Relaxed surfaces of NaCu2S2 (P-3m1)

Miller indices refer to the conventional cell with roughly a = 3.8 Å, c = 6.9 Å. A slab's termination, or an adsorbate's site, needn't be the most stable one. Unless it was free, the lattice is the bulk crystal's, which may come from another functional.

A (10-11) slab (6 Cu, 3 Na and 6 S atoms), relaxed in RPBE:
15
Lattice="3.878 0 0 1.939 7.7885 0 0 0 22.6681" pbc="T T F"
S 3.878 0.694 8.011
Cu 1.939 1.879 8.132
Na 3.878 6.321 8.199
S 1.939 4.149 8.489
Cu 3.878 3.217 9.282
Cu 3.878 0.46 10.337
S 3.878 7.184 11.137
Na 1.939 4.892 11.334
S 3.878 2.6 11.531
Cu 1.939 1.536 12.331
Cu 3.878 6.567 13.386
S 1.939 5.636 14.179
Cu 3.878 0.117 14.536
Na 3.878 3.464 14.47
S 1.939 1.302 14.657

A (10-11) slab with CO2H added as an adsorbate (1 C, 12 Cu, 1 H, 6 Na, 2 O and 12 S atoms), relaxed in RPBE with the first 16 atoms held:
34
Lattice="7.7559 0 0 1.939 7.7885 0 0 0 22.6681" pbc="T T F"
S 3.878 0.694 6.761
S 7.756 0.694 6.761
Cu 1.939 1.879 6.882
Cu 5.817 1.879 6.882
Na 3.878 6.321 6.949
Na 7.756 6.321 6.949
S 1.939 4.149 7.239
S 5.817 4.149 7.239
Cu 3.878 3.217 8.032
Cu 7.756 3.217 8.032
Cu 3.878 0.46 9.087
Cu 7.756 0.46 9.087
S 3.878 7.184 9.887
S 7.756 7.184 9.887
Na 1.939 4.892 10.084
Na 5.817 4.892 10.084
Cu 1.937 1.663 10.328
S 3.937 2.659 10.369
S 7.696 2.653 10.36
Cu 5.832 1.419 11.158
Cu 3.863 6.392 11.996
Cu 7.773 6.582 12.113
S 1.949 5.664 12.937
S 5.81 5.674 12.901
Na 3.942 3.529 13.226
S 5.828 1.361 13.535
Cu 4.012 0.001 13.671
Cu 7.674 0.022 13.692
Na 7.587 3.646 13.724
S 1.983 0.624 14.565
C 2.076 2.232 15.341
H 3.968 1.899 15.52
O 1.135 2.99 15.529
O 3.341 2.638 15.697

A (10-11) slab with CO2H added as an adsorbate (1 C, 12 Cu, 1 H, 6 Na, 2 O and 12 S atoms), relaxed in RPBE with the first 16 atoms held:
34
Lattice="7.7559 0 0 1.939 7.7885 0 0 0 22.6681" pbc="T T F"
S 3.878 0.694 6.761
S 7.756 0.694 6.761
Cu 1.939 1.879 6.882
Cu 5.817 1.879 6.882
Na 3.878 6.321 6.949
Na 7.756 6.321 6.949
S 1.939 4.149 7.239
S 5.817 4.149 7.239
Cu 3.878 3.217 8.032
Cu 7.756 3.217 8.032
Cu 3.878 0.46 9.087
Cu 7.756 0.46 9.087
S 3.878 7.184 9.887
S 7.756 7.184 9.887
Na 1.939 4.892 10.084
Na 5.817 4.892 10.084
S 3.867 2.586 10.245
S 7.771 2.589 10.246
Cu 5.82 1.612 11.006
Cu 1.94 1.613 11.138
Cu 3.859 6.494 12.1
Cu 7.784 6.76 12.217
S 5.833 5.742 12.847
S 1.939 5.736 12.987
S 5.82 1.162 13.25
Cu 0.149 0.201 13.32
Cu 3.742 0.183 13.283
S 1.954 1.524 13.447
Na 5.851 3.616 14.635
Na 1.703 3.898 15.272
O 7.506 3.9 16.31
O 5.31 3.941 16.853
C 6.533 4.022 17.142
H 6.81 4.215 18.205

A (10-11) slab with CO2H added as an adsorbate (1 C, 12 Cu, 1 H, 6 Na, 2 O and 12 S atoms), relaxed in RPBE with the first 16 atoms held:
34
Lattice="7.7559 0 0 1.939 7.7885 0 0 0 22.6681" pbc="T T F"
S 3.878 0.694 6.761
S 7.756 0.694 6.761
Cu 1.939 1.879 6.882
Cu 5.817 1.879 6.882
Na 3.878 6.321 6.949
Na 7.756 6.321 6.949
S 1.939 4.149 7.239
S 5.817 4.149 7.239
Cu 3.878 3.217 8.032
Cu 7.756 3.217 8.032
Cu 3.878 0.46 9.087
Cu 7.756 0.46 9.087
S 3.878 7.184 9.887
S 7.756 7.184 9.887
Na 1.939 4.892 10.084
Na 5.817 4.892 10.084
S 3.877 2.624 10.288
S 7.757 2.611 10.262
Cu 1.917 1.561 10.998
Cu 5.839 1.56 10.993
Cu 3.834 6.724 12.214
Cu 7.799 6.707 12.204
S 5.82 5.644 12.914
S 1.939 5.698 12.993
S 5.847 1.181 13.249
Na 3.88 3.468 13.219
Cu 3.882 0.119 13.324
S 1.916 1.184 13.255
Cu 0.003 0 14.028
Na 7.727 3.726 14.147
O 7.748 0.272 15.985
O 7.735 2.558 16.05
C 7.739 1.419 16.566
H 7.735 1.343 17.678

A (10-11) slab with CO2H added as an adsorbate (1 C, 12 Cu, 1 H, 6 Na, 2 O and 12 S atoms), relaxed in RPBE with the first 16 atoms held:
34
Lattice="7.7559 0 0 1.939 7.7885 0 0 0 22.6681" pbc="T T F"
S 3.878 0.694 6.761
S 7.756 0.694 6.761
Cu 1.939 1.879 6.882
Cu 5.817 1.879 6.882
Na 3.878 6.321 6.949
Na 7.756 6.321 6.949
S 1.939 4.149 7.239
S 5.817 4.149 7.239
Cu 3.878 3.217 8.032
Cu 7.756 3.217 8.032
Cu 3.878 0.46 9.087
Cu 7.756 0.46 9.087
S 3.878 7.184 9.887
S 7.756 7.184 9.887
Na 1.939 4.892 10.084
Na 5.817 4.892 10.084
S 7.737 2.61 10.249
S 3.908 2.624 10.27
Cu 1.946 1.633 10.912
Cu 5.827 1.607 11.126
Cu 7.729 6.487 12.079
Cu 3.908 6.781 12.206
S 1.934 5.691 12.927
S 1.903 1.168 13.117
S 5.835 5.947 13.16
Cu 7.624 0.169 13.268
S 5.851 1.5 13.413
Na 4.032 3.747 13.819
Cu 3.895 0.309 14.021
Na 8.39 3.488 14.343
O 2.662 3.049 15.636
O 3.598 0.983 15.938
C 3.006 2.04 16.325
H 2.771 2.062 17.416

A (10-11) slab (12 Cu, 6 Na and 12 S atoms), relaxed in RPBE with the first 16 atoms held:
30
Lattice="7.7559 0 0 1.939 7.7885 0 0 0 22.6681" pbc="T T F"
S 3.878 0.694 6.761
S 7.756 0.694 6.761
Cu 1.939 1.879 6.882
Cu 5.817 1.879 6.882
Na 3.878 6.321 6.949
Na 7.756 6.321 6.949
S 1.939 4.149 7.239
S 5.817 4.149 7.239
Cu 3.878 3.217 8.032
Cu 7.756 3.217 8.032
Cu 3.878 0.46 9.087
Cu 7.756 0.46 9.087
S 3.878 7.184 9.887
S 7.756 7.184 9.887
Na 1.939 4.892 10.084
Na 5.817 4.892 10.084
S 3.877 2.6 10.28
S 7.757 2.6 10.28
Cu 1.939 1.536 11.083
Cu 5.817 1.535 11.078
Cu 3.878 6.556 12.128
Cu 7.755 6.572 12.137
S 1.938 5.637 12.928
S 5.817 5.637 12.931
Na 3.877 3.464 13.226
Na 7.756 3.465 13.219
Cu 3.873 0.118 13.283
Cu 7.761 0.118 13.281
S 1.938 1.31 13.41
S 5.817 1.3 13.403

A (10-11) slab with CO added as an adsorbate (1 C, 12 Cu, 6 Na, 1 O and 12 S atoms), relaxed in RPBE with the first 18 atoms held:
32
Lattice="7.7559 0 0 1.939 7.7885 0 0 0 22.6681" pbc="T T F"
S 3.878 0.694 6.761
S 7.756 0.694 6.761
Cu 1.939 1.879 6.882
Cu 5.817 1.879 6.882
Na 3.878 6.321 6.949
Na 7.756 6.321 6.949
S 1.939 4.149 7.239
S 5.817 4.149 7.239
Cu 3.878 3.217 8.032
Cu 7.756 3.217 8.032
Cu 3.878 0.46 9.087
Cu 7.756 0.46 9.087
S 3.878 7.184 9.887
S 7.756 7.184 9.887
Na 1.939 4.892 10.084
Na 5.817 4.892 10.084
S 3.878 2.6 10.281
S 7.756 2.6 10.281
Cu 1.948 1.525 11.037
Cu 5.808 1.527 11.037
Cu 3.912 6.67 12.18
Cu 7.724 6.672 12.181
S 1.939 5.64 12.917
S 5.819 5.634 12.911
Na 3.875 3.447 13.147
Na 7.759 3.431 13.179
Cu 7.756 0.122 13.317
S 1.984 1.211 13.335
S 5.771 1.209 13.335
Cu 5.816 7.702 14.089
C 5.809 7.544 15.938
O 5.797 7.468 17.086

A (10-11) slab with CO added as an adsorbate (1 C, 12 Cu, 6 Na, 1 O and 12 S atoms), relaxed in RPBE with the first 18 atoms held:
32
Lattice="7.7559 0 0 1.939 7.7885 0 0 0 22.6681" pbc="T T F"
S 3.878 0.694 6.761
S 7.756 0.694 6.761
Cu 1.939 1.879 6.882
Cu 5.817 1.879 6.882
Na 3.878 6.321 6.949
Na 7.756 6.321 6.949
S 1.939 4.149 7.239
S 5.817 4.149 7.239
Cu 3.878 3.217 8.032
Cu 7.756 3.217 8.032
Cu 3.878 0.46 9.087
Cu 7.756 0.46 9.087
S 3.878 7.184 9.887
S 7.756 7.184 9.887
Na 1.939 4.892 10.084
Na 5.817 4.892 10.084
S 3.878 2.6 10.281
S 7.756 2.6 10.281
Cu 1.947 1.53 11.092
Cu 5.81 1.549 11.071
Cu 3.879 6.519 12.117
Cu 7.755 6.609 12.144
S 1.932 5.638 12.926
S 5.825 5.64 12.931
Na 7.752 3.463 13.158
Cu 0.03 0.113 13.281
Cu 3.846 0.124 13.274
S 1.933 1.333 13.426
S 5.82 1.272 13.388
Na 3.884 3.476 13.382
C 3.844 4.079 16.131
O 3.799 4.423 17.215

A (10-11) slab with H added as an adsorbate (12 Cu, 1 H, 6 Na and 12 S atoms), relaxed in RPBE with the first 16 atoms held:
31
Lattice="7.7559 0 0 1.939 7.7885 0 0 0 22.6681" pbc="T T F"
S 3.878 0.694 6.761
S 7.756 0.694 6.761
Cu 1.939 1.879 6.882
Cu 5.817 1.879 6.882
Na 3.878 6.321 6.949
Na 7.756 6.321 6.949
S 1.939 4.149 7.239
S 5.817 4.149 7.239
Cu 3.878 3.217 8.032
Cu 7.756 3.217 8.032
Cu 3.878 0.46 9.087
Cu 7.756 0.46 9.087
S 3.878 7.184 9.887
S 7.756 7.184 9.887
Na 1.939 4.892 10.084
Na 5.817 4.892 10.084
Cu 1.939 1.674 10.266
S 3.935 2.676 10.353
S 7.699 2.677 10.352
Cu 5.818 1.424 11.133
Cu 3.876 6.417 12.035
Cu 7.757 6.594 12.136
S 1.946 5.669 12.971
S 5.809 5.687 12.974
Na 3.895 3.468 13.222
Na 7.736 3.498 13.201
Cu 3.909 0.113 13.462
Cu 7.727 0.101 13.458
S 5.822 1.359 13.49
S 1.935 1.291 13.972
H 1.934 1.168 15.322

A (10-11) slab with H added as an adsorbate (12 Cu, 1 H, 6 Na and 12 S atoms), relaxed in RPBE with the first 16 atoms held:
31
Lattice="7.7559 0 0 1.939 7.7885 0 0 0 22.6681" pbc="T T F"
S 3.878 0.694 6.761
S 7.756 0.694 6.761
Cu 1.939 1.879 6.882
Cu 5.817 1.879 6.882
Na 3.878 6.321 6.949
Na 7.756 6.321 6.949
S 1.939 4.149 7.239
S 5.817 4.149 7.239
Cu 3.878 3.217 8.032
Cu 7.756 3.217 8.032
Cu 3.878 0.46 9.087
Cu 7.756 0.46 9.087
S 3.878 7.184 9.887
S 7.756 7.184 9.887
Na 1.939 4.892 10.084
Na 5.817 4.892 10.084
S 3.88 2.589 10.31
S 7.727 2.598 10.283
Cu 1.92 1.553 11.035
Cu 5.817 1.602 11.235
Cu 7.807 6.35 11.95
Cu 3.892 6.487 12.023
S 1.969 5.774 13.025
S 5.799 5.807 13.065
Na 3.784 3.574 13.153
Cu 7.459 0.211 13.35
S 1.628 1.57 13.393
S 5.829 1.772 13.617
Cu 6.592 7.76 13.621
Na 7.701 3.851 13.827
H 2.627 0.831 13.979

A (10-11) slab with Cl added as an adsorbate (1 Cl, 12 Cu, 6 Na and 12 S atoms), relaxed in RPBE with the first 16 atoms held:
31
Lattice="7.7559 0 0 1.939 7.7885 0 0 0 22.6681" pbc="T T F"
S 3.878 0.694 6.761
S 7.756 0.694 6.761
Cu 1.939 1.879 6.882
Cu 5.817 1.879 6.882
Na 3.878 6.321 6.949
Na 7.756 6.321 6.949
S 1.939 4.149 7.239
S 5.817 4.149 7.239
Cu 3.878 3.217 8.032
Cu 7.756 3.217 8.032
Cu 3.878 0.46 9.087
Cu 7.756 0.46 9.087
S 3.878 7.184 9.887
S 7.756 7.184 9.887
Na 1.939 4.892 10.084
Na 5.817 4.892 10.084
S 3.871 2.59 10.249
S 7.767 2.596 10.251
Cu 5.822 1.605 11.017
Cu 1.938 1.599 11.124
Cu 3.867 6.449 12.081
Cu 7.776 6.77 12.197
S 5.835 5.741 12.883
S 1.936 5.726 12.997
S 5.823 1.138 13.242
Cu 3.728 0.188 13.311
Cu 0.159 0.191 13.351
S 1.946 1.561 13.441
Na 3.927 3.771 14.43
Na 7.704 3.788 14.373
Cl 5.84 3.493 16.129

A (10-11) slab with Cl added as an adsorbate (1 Cl, 12 Cu, 6 Na and 12 S atoms), relaxed in RPBE with the first 16 atoms held:
31
Lattice="7.7559 0 0 1.939 7.7885 0 0 0 22.6681" pbc="T T F"
S 3.878 0.694 6.761
S 7.756 0.694 6.761
Cu 1.939 1.879 6.882
Cu 5.817 1.879 6.882
Na 3.878 6.321 6.949
Na 7.756 6.321 6.949
S 1.939 4.149 7.239
S 5.817 4.149 7.239
Cu 3.878 3.217 8.032
Cu 7.756 3.217 8.032
Cu 3.878 0.46 9.087
Cu 7.756 0.46 9.087
S 3.878 7.184 9.887
S 7.756 7.184 9.887
Na 1.939 4.892 10.084
Na 5.817 4.892 10.084
S 3.881 2.627 10.253
S 7.753 2.646 10.279
Cu 1.956 1.581 10.946
Cu 5.799 1.58 10.957
Cu 3.928 6.717 12.224
Cu 7.711 6.735 12.24
S 1.955 5.644 12.933
S 5.815 5.797 13.138
S 1.932 1.231 13.191
S 5.836 1.236 13.204
Na 7.744 3.52 13.212
Cu 7.763 0.121 13.306
Cu 3.887 0.129 14.084
Na 3.814 3.505 14.279
Cl 3.862 1.344 16.004

A (10-11) slab with Cl added as an adsorbate (1 Cl, 12 Cu, 6 Na and 12 S atoms), relaxed in RPBE with the first 16 atoms held:
31
Lattice="7.7559 0 0 1.939 7.7885 0 0 0 22.6681" pbc="T T F"
S 3.878 0.694 6.761
S 7.756 0.694 6.761
Cu 1.939 1.879 6.882
Cu 5.817 1.879 6.882
Na 3.878 6.321 6.949
Na 7.756 6.321 6.949
S 1.939 4.149 7.239
S 5.817 4.149 7.239
Cu 3.878 3.217 8.032
Cu 7.756 3.217 8.032
Cu 3.878 0.46 9.087
Cu 7.756 0.46 9.087
S 3.878 7.184 9.887
S 7.756 7.184 9.887
Na 1.939 4.892 10.084
Na 5.817 4.892 10.084
Cu 1.939 1.65 10.349
S 3.925 2.677 10.361
S 7.705 2.672 10.36
Cu 5.811 1.447 11.084
Cu 3.892 6.536 12.119
Cu 7.745 6.614 12.131
S 5.823 5.632 12.923
S 1.935 5.66 12.866
S 5.819 1.26 13.434
Na 3.873 3.439 13.431
Na 7.759 3.445 13.481
Cu 7.723 0.01 13.57
Cu 5.863 7.785 13.593
S 1.942 0.628 14.276
Cl 1.953 2.768 15.347

A (10-11) slab (10 Cu, 5 Na and 10 S atoms), relaxed in r2SCAN:
25
Lattice="3.7917 0 0 1.8958 7.5632 0 0 0 28.395" pbc="T T F"
S 3.792 0.651 7.988
Cu 1.896 1.807 8.13
Na 3.792 6.118 8.148
S 1.896 4.041 8.455
Cu 3.792 3.081 9.193
Cu 3.792 0.398 10.271
S 3.792 6.882 11.054
Na 1.896 4.723 11.212
S 3.792 2.532 11.442
Cu 1.896 1.457 12.108
Cu 3.792 6.513 13.293
S 1.896 5.454 14.017
Na 3.792 3.286 14.197
S 1.896 1.118 14.378
Cu 3.792 0.059 15.102
Cu 1.896 5.115 16.287
S 3.792 4.041 16.953
Na 1.896 1.849 17.183
S 1.896 7.254 17.341
Cu 3.792 6.174 18.124
Cu 3.792 3.491 19.202
S 1.896 2.531 19.94
Na 3.792 0.454 20.247
Cu 1.896 4.765 20.265
S 3.792 5.921 20.407

A (0001) slab (4 Cu, 2 Na and 4 S atoms), relaxed in r2SCAN:
10
Lattice="3.7917 0 0 -1.8958 3.2837 0 0 0 26.7035" pbc="T T F"
Cu 1.896 1.095 7.704
S 0 2.189 7.942
Na 0 0 9.939
S 1.896 1.095 11.812
Cu 0 2.189 12.476
Cu 1.896 1.095 14.228
S 0 2.189 14.892
Na 0 0 16.765
S 1.896 1.095 18.761
Cu 0 2.189 19

A (20-21) slab (28 Cu, 14 Na and 28 S atoms), relaxed in r2SCAN:
70
Lattice="7.5834 0 0 1.8958 14.0164 0 0 0 25.9931" pbc="T T F"
Na 1.896 13.868 7.444
S 3.763 11.969 8.014
S 7.614 11.972 8.019
S 5.688 8.486 8.249
Cu 3.869 9.734 8.179
Cu 7.507 9.737 8.181
S 1.896 8.647 8.323
Na 3.782 6.582 8.915
Na 7.597 6.589 8.898
Cu 1.897 11.086 8.948
Cu 5.687 11.355 8.911
S 1.907 4.649 9.621
S 5.678 4.641 9.613
S 7.584 1.19 9.844
Cu 1.85 2.405 9.799
Cu 5.734 2.402 9.791
S 3.792 1.306 9.91
Cu 5.689 8.813 10.527
Cu 3.793 3.791 10.561
Cu 7.583 3.964 10.581
Cu 1.895 8.808 10.605
Na 3.811 13.23 10.558
Na 7.565 13.234 10.569
S 5.687 11.13 11.223
S 1.896 11.148 11.262
S 3.8 7.939 11.569
S 7.575 7.94 11.57
Cu 3.786 1.465 12.203
Cu 7.591 1.478 12.187
Na 1.905 5.866 12.205
Na 5.677 5.856 12.188
Cu 3.793 10.266 12.153
Cu 7.583 10.268 12.154
S 3.793 3.78 12.873
S 7.58 3.765 12.86
S 1.894 0.535 13.12
S 5.691 0.55 13.133
Cu 5.68 2.838 13.806
Cu 1.901 2.85 13.79
Cu 3.791 8.066 13.84
Cu 7.584 8.064 13.839
Na 1.906 12.476 13.805
Na 5.678 12.466 13.788
S 3.783 10.393 14.424
S 7.592 10.392 14.423
S 5.687 7.184 14.731
S 1.896 7.202 14.77
Cu 5.688 0.352 15.412
Cu 1.894 0.525 15.432
Na 3.772 5.102 15.435
Na 7.602 5.099 15.424
Cu 5.688 9.524 15.388
Cu 1.895 9.519 15.466
S 1.895 3.009 16.083
S 5.687 3.125 16.149
Cu 3.838 1.911 16.195
Cu 7.537 1.914 16.202
S 1.905 13.692 16.38
S 5.676 13.684 16.372
Cu 5.686 7.246 17.045
Cu 1.896 6.977 17.082
Na 7.57 11.743 17.096
Na 3.802 11.75 17.078
S 5.687 9.685 17.67
S 1.895 9.846 17.744
Cu 3.715 8.598 17.814
Cu 7.66 8.595 17.813
S 3.821 6.363 17.98
S 7.553 6.36 17.974
Na 5.687 4.464 18.549

A (10-12) slab (12 Cu, 6 Na and 12 S atoms), relaxed in r2SCAN:
30
Lattice="3.7917 0 0 0 9.4631 0 0 0 27.6491" pbc="T T F"
S 1.896 2.695 7.413
Na 0 4.817 7.695
Cu 0 1.821 7.97
S 1.896 6.88 8.212
Cu 0 7.921 8.709
S 0 0.493 9.731
Cu 1.896 8.804 10.163
Na 1.896 2.714 10.261
Cu 1.896 5.994 10.314
S 0 4.76 10.78
S 1.896 7.695 12.142
Cu 0 6.439 12.443
Na 0 0.353 12.664
Cu 0 3.702 12.791
S 1.896 2.462 13.146
S 0 5.417 14.503
Cu 1.896 4.177 14.858
Na 1.896 7.526 14.985
Cu 1.896 1.44 15.206
S 0 0.184 15.507
S 1.896 3.12 16.87
Cu 0 1.885 17.335
Na 0 5.165 17.388
Cu 0 8.538 17.486
S 1.896 7.387 17.918
Cu 1.896 9.421 18.94
S 0 0.999 19.437
Cu 1.896 6.058 19.679
Na 1.896 3.062 19.954
S 0 5.185 20.237
